Relaxed surfaces of CaSn3Te4 (R-3m)

Miller indices refer to the conventional cell with roughly a = 4.5 Å, c = 44.0 Å. A slab's termination, or an adsorbate's site, needn't be the most stable one. Unless it was free, the lattice is the bulk crystal's, which may come from another functional.

A (01-18) slab (4 Ca, 12 Sn and 16 Te atoms), relaxed in r2SCAN+rVV10:
32
Lattice="4.4877 0 0 0 18.0054 0 0 0 24.5952" pbc="T T F"
Te 2.244 2.266 7.502
Te 2.244 6.783 7.456
Te 2.244 11.302 7.526
Te 2.244 15.698 7.546
Sn 0 4.63 7.647
Sn 0 0.098 7.681
Sn 0 9.093 7.69
Ca 0 13.51 7.732
Sn 2.244 2.227 10.46
Sn 2.244 6.705 10.485
Sn 2.244 15.737 10.526
Te 0 0.039 10.642
Te 0 4.525 10.596
Te 0 9.056 10.675
Ca 2.244 11.303 10.66
Te 0 13.538 10.819
Te 2.244 6.813 13.776
Ca 0 9.049 13.935
Te 2.244 11.296 13.921
Te 2.244 2.308 13.953
Te 2.244 15.826 14
Sn 0 0.119 14.135
Sn 0 4.614 14.069
Sn 0 13.647 14.111
Sn 2.244 2.249 16.915
Ca 2.244 6.841 16.864
Sn 2.244 11.259 16.905
Sn 2.244 15.722 16.949
Te 0 4.653 17.05
Te 0 0.08 17.093
Te 0 9.05 17.069
Te 0 13.569 17.139

A (01-15) slab (6 Ca, 18 Sn and 24 Te atoms), relaxed in r2SCAN+rVV10:
48
Lattice="8.9754 0 0 2.2438 16.0855 0 0 0 25.6923" pbc="T T F"
Sn 6.728 3.916 7.798
Te 4.537 2.007 7.983
Te 8.977 2.014 7.98
Sn 9.018 16.061 8.49
Sn 4.414 15.661 8.594
Te 6.726 13.549 8.866
Te 2.275 13.552 8.894
Ca 8.979 11.446 9.489
Ca 4.496 11.45 9.519
Te 2.245 9.242 9.738
Te 6.74 9.239 9.744
Sn 4.44 7.075 10.216
Sn 8.972 7.079 10.215
Te 2.259 4.79 10.582
Te 6.74 4.765 10.637
Sn 4.417 2.645 10.89
Sn 9.056 2.675 10.877
Te 2.246 0.372 11.431
Te 6.744 0.4 11.443
Sn 6.797 14.367 11.765
Sn 2.222 14.353 11.986
Te 8.974 12.081 12.55
Te 4.492 12.071 12.574
Ca 2.244 9.825 12.846
Ca 6.732 9.825 12.846
Te 4.489 7.57 13.142
Te 8.971 7.58 13.119
Sn 2.266 5.298 13.707
Sn 6.667 5.284 13.927
Te 4.475 3.166 14.249
Te 8.973 3.193 14.261
Sn 2.163 0.89 14.815
Sn 6.802 0.92 14.802
Te 2.228 14.861 15.111
Te 6.723 14.885 15.055
Sn 4.491 12.572 15.477
Sn 9.023 12.576 15.476
Te 6.724 10.412 15.948
Te 2.243 10.409 15.955
Ca 4.484 8.205 16.204
Ca 8.967 8.2 16.173
Te 2.213 6.099 16.798
Te 6.737 6.102 16.826
Sn 9.05 3.99 17.098
Sn 4.445 3.59 17.202
Te 2.242 1.551 17.713
Te 6.683 1.558 17.709
Sn 6.735 15.735 17.894

A (0001) slab (2 Ca, 6 Sn and 8 Te atoms), relaxed in r2SCAN+rVV10:
16
Lattice="4.4877 0 0 0 7.7729 0 0 0 29.7436" pbc="T T F"
Sn 0 7.693 7.891
Te 2.244 1.313 9.307
Te 0 5.178 9.282
Sn 2.244 6.393 10.958
Sn 0 2.498 11.362
Te 0 0.005 13.037
Te 2.244 3.878 13.013
Ca 2.244 1.295 14.872
Ca 0 5.182 14.872
Te 0 2.586 16.706
Te 2.244 6.486 16.73
Sn 0 0.093 18.382
Sn 2.244 3.971 18.785
Te 2.244 1.278 20.437
Te 0 5.186 20.462
Sn 0 2.671 21.853

A (0 1 -1 11) slab (8 Ca, 24 Sn and 32 Te atoms), relaxed in r2SCAN+rVV10:
64
Lattice="8.9754 0 0 2.2438 20.4904 0 0 0 26.1906" pbc="T T F"
Sn 8.98 16.167 7.673
Te 2.218 18.063 7.812
Te 6.764 18.061 7.81
Sn 8.972 20.116 8.295
Sn 2.248 0.039 8.415
Te 9.009 2.123 8.542
Te 4.468 2.109 8.581
Ca 2.254 4.237 9.106
Ca 6.737 4.222 9.108
Te 4.51 6.454 9.339
Te 8.968 6.478 9.354
Sn 6.824 8.623 9.799
Sn 2.142 8.692 9.808
Te 4.483 10.908 10.014
Te 8.981 10.906 10.01
Sn 2.334 13 10.397
Sn 6.613 13.058 10.405
Te 4.487 15.305 10.553
Te 8.968 15.364 10.556
Sn 2.247 17.501 10.743
Sn 6.713 17.49 10.74
Te 4.487 19.835 11.304
Te 8.977 19.814 11.296
Ca 8.967 1.539 11.622
Ca 4.495 1.545 11.667
Te 6.739 3.745 12.148
Te 2.234 3.746 12.153
Sn 4.487 5.877 12.31
Sn 8.982 5.891 12.534
Te 2.248 8.221 12.784
Te 6.728 8.223 12.787
Sn 4.49 10.453 13.117
Sn 8.973 10.475 13.074
Te 2.24 12.707 13.407
Te 6.735 12.705 13.404
Sn 4.481 15.037 13.657
Sn 8.976 15.051 13.881
Te 2.254 17.182 14.037
Te 6.724 17.183 14.043
Ca 8.968 19.383 14.524
Ca 4.496 19.389 14.569
Te 4.486 1.114 14.894
Te 8.976 1.093 14.886
Sn 2.24 3.427 15.447
Sn 6.75 3.438 15.451
Te 4.495 5.564 15.635
Te 8.976 5.623 15.638
Sn 2.153 7.928 15.794
Sn 6.85 7.87 15.786
Te 4.483 10.022 16.18
Te 8.98 10.02 16.176
Sn 2.345 12.236 16.382
Sn 6.639 12.305 16.392
Te 4.495 14.45 16.836
Te 8.953 14.474 16.851
Ca 2.234 16.691 17.085
Ca 6.726 16.706 17.082
Te 4.454 18.805 17.648
Te 8.996 18.819 17.61
Sn 8.971 0.399 17.775
Sn 4.491 0.812 17.895
Te 2.27 2.865 18.379
Te 6.7 2.867 18.381
Sn 4.483 4.761 18.518

A (0 1 -1 11) slab (6 Ca, 18 Sn and 24 Te atoms), relaxed in RPBE:
48
Lattice="9.1907 0 0 2.2977 20.963 0 0 0 23.5917" pbc="T T F"
Sn 9.19 16.564 7.708
Te 2.235 18.42 7.838
Te 6.954 18.423 7.839
Sn 9.192 20.489 8.211
Sn 2.296 0.172 8.345
Te 4.555 2.196 8.614
Te 9.232 2.2 8.611
Ca 2.3 4.293 9.217
Ca 6.891 4.304 9.249
Te 4.616 6.548 9.325
Te 9.172 6.546 9.315
Sn 6.898 8.552 9.816
Sn 2.281 8.749 9.955
Te 4.597 11.106 10.103
Te 9.192 11.125 10.076
Sn 2.327 13.248 10.541
Sn 6.854 13.284 10.591
Te 4.603 15.715 10.707
Te 9.188 15.719 10.73
Sn 2.317 17.933 10.946
Sn 6.87 17.925 10.935
Te 4.594 20.304 11.234
Te 9.194 20.308 11.248
Ca 4.601 1.57 11.797
Ca 9.185 1.573 11.795
Te 6.889 3.798 12.344
Te 2.299 3.801 12.358
Sn 4.576 6.173 12.646
Sn 9.214 6.181 12.656
Te 2.29 8.391 12.885
Te 6.895 8.387 12.861
Sn 9.229 10.822 13
Sn 4.566 10.858 13.05
Te 2.296 13 13.488
Te 6.891 12.981 13.516
Sn 4.612 15.357 13.637
Sn 9.186 15.554 13.776
Te 2.277 17.558 14.267
Te 6.911 17.56 14.276
Ca 9.193 19.802 14.343
Ca 4.593 19.813 14.375
Te 4.554 0.943 14.981
Te 9.231 0.947 14.978
Sn 2.299 2.971 15.247
Sn 6.891 3.617 15.381
Te 4.658 5.685 15.753
Te 9.13 5.683 15.753
Sn 6.893 7.542 15.884

A (0 1 -1 11) slab with H added as an adsorbate (6 Ca, 1 H, 18 Sn and 24 Te atoms), relaxed in RPBE with the first 29 atoms held:
49
Lattice="9.1907 0 0 2.2977 20.963 0 0 0 23.5917" pbc="T T F"
Sn 9.19 16.564 6.458
Te 2.235 18.42 6.588
Te 6.954 18.423 6.589
Sn 9.192 20.489 6.961
Sn 2.296 0.172 7.095
Te 4.555 2.196 7.364
Te 9.232 2.2 7.361
Ca 2.3 4.293 7.967
Ca 6.891 4.304 7.999
Te 4.616 6.548 8.075
Te 9.172 6.546 8.065
Sn 6.898 8.552 8.566
Sn 2.281 8.749 8.705
Te 9.192 11.125 8.826
Te 4.597 11.106 8.853
Sn 2.327 13.248 9.291
Sn 6.854 13.284 9.341
Te 4.603 15.715 9.457
Te 9.188 15.719 9.48
Sn 2.317 17.933 9.696
Sn 6.87 17.925 9.685
Te 4.594 20.304 9.984
Te 9.194 20.308 9.998
Ca 4.601 1.57 10.547
Ca 9.185 1.573 10.545
Te 2.299 3.801 11.108
Te 6.889 3.798 11.094
Sn 4.576 6.173 11.396
Sn 9.214 6.181 11.406
Te 6.904 8.364 11.545
Te 2.293 8.383 11.649
Sn 9.165 10.747 11.73
Sn 4.604 10.799 11.786
Te 2.304 12.961 12.236
Te 6.891 12.963 12.271
Sn 4.575 15.316 12.382
Sn 9.186 15.526 12.52
Te 2.271 17.538 13.03
Te 6.922 17.538 13.03
Ca 4.593 19.767 13.121
Ca 9.188 19.793 13.107
Te 4.531 0.895 13.714
Te 9.25 0.899 13.713
Sn 2.297 3.014 14.031
Sn 6.894 3.53 14.122
Te 4.626 5.518 14.512
Te 9.155 5.525 14.52
Sn 6.886 7.074 15.602
H 6.879 6.14 17.142

A (0 1 -1 11) slab with H added as an adsorbate (6 Ca, 1 H, 18 Sn and 24 Te atoms), relaxed in RPBE with the first 29 atoms held:
49
Lattice="9.1907 0 0 2.2977 20.963 0 0 0 23.5917" pbc="T T F"
Sn 9.19 16.564 6.458
Te 2.235 18.42 6.588
Te 6.954 18.423 6.589
Sn 9.192 20.489 6.961
Sn 2.296 0.172 7.095
Te 4.555 2.196 7.364
Te 9.232 2.2 7.361
Ca 2.3 4.293 7.967
Ca 6.891 4.304 7.999
Te 4.616 6.548 8.075
Te 9.172 6.546 8.065
Sn 6.898 8.552 8.566
Sn 2.281 8.749 8.705
Te 9.192 11.125 8.826
Te 4.597 11.106 8.853
Sn 2.327 13.248 9.291
Sn 6.854 13.284 9.341
Te 4.603 15.715 9.457
Te 9.188 15.719 9.48
Sn 2.317 17.933 9.696
Sn 6.87 17.925 9.685
Te 4.594 20.304 9.984
Te 9.194 20.308 9.998
Ca 4.601 1.57 10.547
Ca 9.185 1.573 10.545
Te 2.299 3.801 11.108
Te 6.889 3.798 11.094
Sn 4.576 6.173 11.396
Sn 9.214 6.181 11.406
Te 2.294 8.38 11.64
Te 6.897 8.394 11.564
Sn 9.21 10.815 11.747
Sn 4.574 10.841 11.796
Te 2.298 12.983 12.237
Te 6.892 12.966 12.266
Sn 4.598 15.354 12.39
Sn 9.183 15.535 12.529
Te 2.281 17.534 13.028
Te 6.908 17.538 13.034
Ca 4.59 19.789 13.12
Ca 9.19 19.771 13.088
Te 4.559 0.92 13.731
Te 9.221 0.924 13.729
Sn 2.302 2.94 13.996
Sn 6.892 3.533 14.127
Te 4.609 5.586 14.549
Te 9.166 5.596 14.55
Sn 6.884 7.327 14.69
H 6.885 7.928 16.376

A (0 1 -1 11) slab with H added as an adsorbate (6 Ca, 1 H, 18 Sn and 24 Te atoms, net moment 1 μB), relaxed in RPBE with the first 29 atoms held:
49
Lattice="9.1907 0 0 2.2977 20.963 0 0 0 23.5917" pbc="T T F"
Sn 9.19 16.564 6.458
Te 2.235 18.42 6.588
Te 6.954 18.423 6.589
Sn 9.192 20.489 6.961
Sn 2.296 0.172 7.095
Te 4.555 2.196 7.364
Te 9.232 2.2 7.361
Ca 2.3 4.293 7.967
Ca 6.891 4.304 7.999
Te 4.616 6.548 8.075
Te 9.172 6.546 8.065
Sn 6.898 8.552 8.566
Sn 2.281 8.749 8.705
Te 9.192 11.125 8.826
Te 4.597 11.106 8.853
Sn 2.327 13.248 9.291
Sn 6.854 13.284 9.341
Te 4.603 15.715 9.457
Te 9.188 15.719 9.48
Sn 2.317 17.933 9.696
Sn 6.87 17.925 9.685
Te 4.594 20.304 9.984
Te 9.194 20.308 9.998
Ca 4.601 1.57 10.547
Ca 9.185 1.573 10.545
Te 2.299 3.801 11.108
Te 6.889 3.798 11.094
Sn 4.576 6.173 11.396
Sn 9.214 6.181 11.406
Te 2.295 8.381 11.641
Te 6.899 8.388 11.564
Sn 9.206 10.807 11.746
Sn 4.576 10.835 11.796
Te 2.299 12.981 12.237
Te 6.893 12.967 12.266
Sn 4.596 15.349 12.388
Sn 9.181 15.531 12.528
Te 2.278 17.534 13.029
Te 6.911 17.537 13.035
Ca 4.591 19.779 13.116
Ca 9.189 19.769 13.086
Te 4.549 0.919 13.731
Te 9.23 0.925 13.728
Sn 2.301 2.937 13.995
Sn 6.891 3.535 14.127
Te 4.623 5.588 14.554
Te 9.153 5.596 14.553
Sn 6.884 7.328 14.738
H 6.886 7.865 16.447

A (0 1 -1 11) slab with H added as an adsorbate (6 Ca, 1 H, 18 Sn and 24 Te atoms, net moment 1 μB), relaxed in RPBE with the first 29 atoms held:
49
Lattice="9.1907 0 0 2.2977 20.963 0 0 0 23.5917" pbc="T T F"
Sn 9.19 16.564 6.458
Te 2.235 18.42 6.588
Te 6.954 18.423 6.589
Sn 9.192 20.489 6.961
Sn 2.296 0.172 7.095
Te 4.555 2.196 7.364
Te 9.232 2.2 7.361
Ca 2.3 4.293 7.967
Ca 6.891 4.304 7.999
Te 4.616 6.548 8.075
Te 9.172 6.546 8.065
Sn 6.898 8.552 8.566
Sn 2.281 8.749 8.705
Te 9.192 11.125 8.826
Te 4.597 11.106 8.853
Sn 2.327 13.248 9.291
Sn 6.854 13.284 9.341
Te 4.603 15.715 9.457
Te 9.188 15.719 9.48
Sn 2.317 17.933 9.696
Sn 6.87 17.925 9.685
Te 4.594 20.304 9.984
Te 9.194 20.308 9.998
Ca 4.601 1.57 10.547
Ca 9.185 1.573 10.545
Te 2.299 3.801 11.108
Te 6.889 3.798 11.094
Sn 4.576 6.173 11.396
Sn 9.214 6.181 11.406
Te 6.916 8.346 11.687
Te 2.296 8.379 11.652
Sn 4.565 10.843 11.798
Sn 9.191 10.813 11.762
Te 2.3 12.988 12.244
Te 6.896 12.97 12.268
Sn 4.58 15.347 12.388
Sn 9.147 15.522 12.529
Te 2.275 17.516 13.046
Te 6.907 17.57 13.042
Ca 4.536 19.746 13.101
Ca 9.215 19.762 13.085
Te 9.238 0.932 13.733
Te 4.539 0.916 13.781
Sn 2.217 3.048 13.992
Sn 6.48 3.268 14.075
Te 4.675 5.584 14.563
Te 9.306 5.859 14.774
Sn 6.826 7.592 14.763
H 8.331 4.499 15.187

A (0 1 -1 11) slab with H added as an adsorbate (6 Ca, 1 H, 18 Sn and 24 Te atoms, net moment 1 μB), relaxed in RPBE with the first 29 atoms held:
49
Lattice="9.1907 0 0 2.2977 20.963 0 0 0 23.5917" pbc="T T F"
Sn 9.19 16.564 6.458
Te 2.235 18.42 6.588
Te 6.954 18.423 6.589
Sn 9.192 20.489 6.961
Sn 2.296 0.172 7.095
Te 4.555 2.196 7.364
Te 9.232 2.2 7.361
Ca 2.3 4.293 7.967
Ca 6.891 4.304 7.999
Te 4.616 6.548 8.075
Te 9.172 6.546 8.065
Sn 6.898 8.552 8.566
Sn 2.281 8.749 8.705
Te 9.192 11.125 8.826
Te 4.597 11.106 8.853
Sn 2.327 13.248 9.291
Sn 6.854 13.284 9.341
Te 4.603 15.715 9.457
Te 9.188 15.719 9.48
Sn 2.317 17.933 9.696
Sn 6.87 17.925 9.685
Te 4.594 20.304 9.984
Te 9.194 20.308 9.998
Ca 4.601 1.57 10.547
Ca 9.185 1.573 10.545
Te 2.299 3.801 11.108
Te 6.889 3.798 11.094
Sn 4.576 6.173 11.396
Sn 9.214 6.181 11.406
Te 2.29 8.423 11.647
Te 6.894 8.397 11.615
Sn 9.279 10.78 11.741
Sn 4.579 10.887 11.801
Te 2.296 12.989 12.237
Te 6.923 13.112 12.287
Sn 4.676 15.298 12.364
Sn 9.231 15.652 12.523
Te 6.909 17.572 12.967
Ca 4.557 19.825 13.198
Ca 9.22 19.794 13.154
Te 4.558 0.937 13.738
Te 9.217 1.039 13.699
Sn 2.32 2.996 13.999
Sn 6.903 3.606 14.131
Te 2.282 17.759 14.264
Te 4.654 5.691 14.502
Te 9.129 5.678 14.506
Sn 6.89 7.537 14.633
H 2.276 18.47 15.813
